Relaxed point defects in TiGeSrCaO6 (I-4)

Each is one defect in a periodic cell, named by the atoms that it adds and removes. Nearby atoms may have rearranged, and its site needn't be the most stable one. Unless it was free, the lattice is the bulk crystal's, which may come from another functional.

Na in place of one Ca atom (Ca7Ge8NaO48Sr8Ti8, charge -1), loosely relaxed in r2SCAN:
80
Lattice="-10.7464 0 0 0 -10.7464 0 -5.3732 -5.3732 7.7005" pbc="T T T"
Ti -0.005 -10.745 0.002
O -9.191 -9.58 0.039
O -3.813 -9.581 0.045
Ge -8.061 -8.061 0.004
Ge -2.698 -8.056 0.003
O -6.579 -3.854 0.025
O -6.937 -6.548 0.06
O -1.572 -6.53 0.07
O -9.192 -4.21 0.052
O -3.799 -4.216 0.082
O -6.946 -1.167 0.059
O -1.558 -1.162 0.066
O -10.69 -10.777 1.95
Ca -8.044 -10.741 1.943
O -5.396 -10.73 1.946
Ca -2.723 -10.729 1.893
Sr -10.755 -8.059 1.943
O -8.057 -8.089 1.901
Sr -5.385 -8.059 1.912
O -2.733 -8.036 1.896
Ca -8.057 -5.367 1.888
O -5.323 -5.407 1.95
O -10.75 -5.343 1.947
Sr -10.752 -2.68 1.912
Sr -5.377 -2.691 1.916
O -2.672 -2.702 1.897
O -8.106 -2.642 1.894
Ca -2.693 -5.408 1.96
O -12.275 -9.634 3.731
O -6.907 -4.254 3.737
O -9.221 -11.872 3.826
O -3.849 -11.865 3.76
Ge -5.375 -10.745 3.846
O -6.895 -9.624 3.819
O -9.227 -6.484 3.753
O -3.87 -6.509 3.849
Ge -5.383 -5.377 3.839
O -12.268 -4.233 3.811
Ti -2.688 -2.684 3.839
Ti -8.061 -13.43 3.85
O -11.867 -12.272 3.909
O -6.493 -12.274 3.888
Ge -10.748 -10.742 3.857
O -9.598 -9.249 3.878
O -4.25 -9.231 3.908
Ti -13.41 -8.059 3.871
Ti -8.097 -8.067 3.87
O -11.916 -6.851 3.856
O -6.504 -6.894 3.905
Ge -10.748 -5.375 3.85
O -9.623 -3.845 3.91
O -4.254 -3.848 3.9
O -10.772 -10.765 5.747
O -5.368 -10.79 5.747
Ca -5.384 -8.051 5.737
O -10.746 -5.338 5.743
O -5.415 -5.326 5.743
O -8.001 -13.453 5.801
O -13.459 -13.417 5.797
Ca -10.763 -13.44 5.775
Ca -5.366 -13.446 5.794
Sr -13.425 -10.739 5.764
Sr -8.078 -10.734 5.79
O -13.434 -8.09 5.798
Na -10.743 -8.068 5.774
O -8.024 -8.04 5.805
Sr -13.429 -5.377 5.78
Sr -8.071 -5.383 5.758
O -11.921 -14.562 7.619
O -9.59 -12.315 7.6
O -6.531 -9.175 7.616
O -14.964 -6.938 7.588
O -6.543 -14.554 7.69
O -14.961 -12.309 7.671
Ti -10.75 -10.72 7.675
Ti -5.383 -10.741 7.698
Ge -13.433 -8.061 7.692
Ge -8.067 -8.062 7.69
O -9.552 -6.899 7.697
Ti -10.748 -5.402 7.675

Na in place of one Ca atom (Ca7Ge8NaO48Sr8Ti8, charge +1), loosely relaxed in r2SCAN:
80
Lattice="-10.7464 0 0 0 -10.7464 0 -5.3732 -5.3732 7.7005" pbc="T T T"
O -1.198 -9.25 0.002
Ge -8.083 -8.064 0.012
O -6.959 -6.541 0.041
Ti -0.014 -5.415 0.005
O -9.227 -4.215 0
Ge -2.708 -2.698 0.006
O -4.125 -1.457 0.028
O -9.202 -9.593 0.112
O -1.586 -6.576 0.148
O -3.888 -4.162 0.089
Ge -8.065 -2.688 0.175
O -6.942 -1.155 0.225
Ca -2.742 -10.848 1.809
O -10.673 -10.883 1.912
Sr -10.749 -8.104 1.914
O -2.802 -8.127 1.861
O -8.074 -8.017 1.918
Sr -5.448 -8.032 1.918
O -5.471 -5.35 1.928
Ca -2.73 -5.315 1.917
Sr -10.775 -2.719 1.929
Sr -5.381 -2.682 1.898
O -2.671 -2.659 1.897
Ca -8.065 -10.669 2.027
O -5.264 -10.615 1.998
O -10.743 -5.425 2.016
Ca -8.059 -5.415 1.966
O -8.16 -2.78 1.958
O -12.326 -9.698 3.647
Ti -2.798 -8.16 3.685
O -6.524 -12.241 3.805
O -9.23 -11.881 3.835
O -3.866 -11.872 3.806
Ge -10.771 -10.767 3.836
O -6.855 -9.573 3.843
O -9.594 -9.283 3.827
O -9.247 -6.487 3.842
O -3.878 -6.532 3.77
Ge -5.393 -5.367 3.838
O -12.285 -4.271 3.789
O -6.898 -4.216 3.822
O -4.234 -3.872 3.844
Ti -2.693 -2.685 3.849
Ti -8.067 -13.412 3.904
O -11.872 -12.306 3.926
Ge -5.385 -10.752 3.871
Ti -8.126 -8.052 3.878
O -11.893 -6.94 3.878
O -6.539 -6.859 3.931
Ge -10.715 -5.309 3.902
O -9.631 -3.817 3.989
O -4.227 -9.211 4.187
O -12.446 -7.483 5.152
Ca -5.385 -13.434 5.725
O -10.779 -10.773 5.733
O -5.37 -5.286 5.741
O -13.47 -13.445 5.808
Ca -10.774 -13.435 5.819
O -7.963 -13.385 5.819
O -5.444 -10.868 5.776
Sr -13.422 -10.782 5.764
Sr -8.093 -10.739 5.806
O -8.059 -8.085 5.819
Ca -5.59 -8.064 5.806
Sr -8.074 -5.373 5.784
Sr -13.472 -5.328 5.81
O -10.809 -5.33 5.773
Na -10.49 -8.189 5.916
O -14.826 -7.028 7.32
O -12.033 -9.146 7.503
O -9.597 -12.261 7.634
Ti -5.381 -16.098 7.679
O -9.221 -14.898 7.666
O -11.949 -14.553 7.668
Ge -8.086 -13.426 7.678
O -14.98 -12.339 7.655
Ti -10.786 -10.74 7.658
O -6.607 -9.267 7.684
O -6.835 -6.633 7.685
Ti -10.769 -5.376 7.69
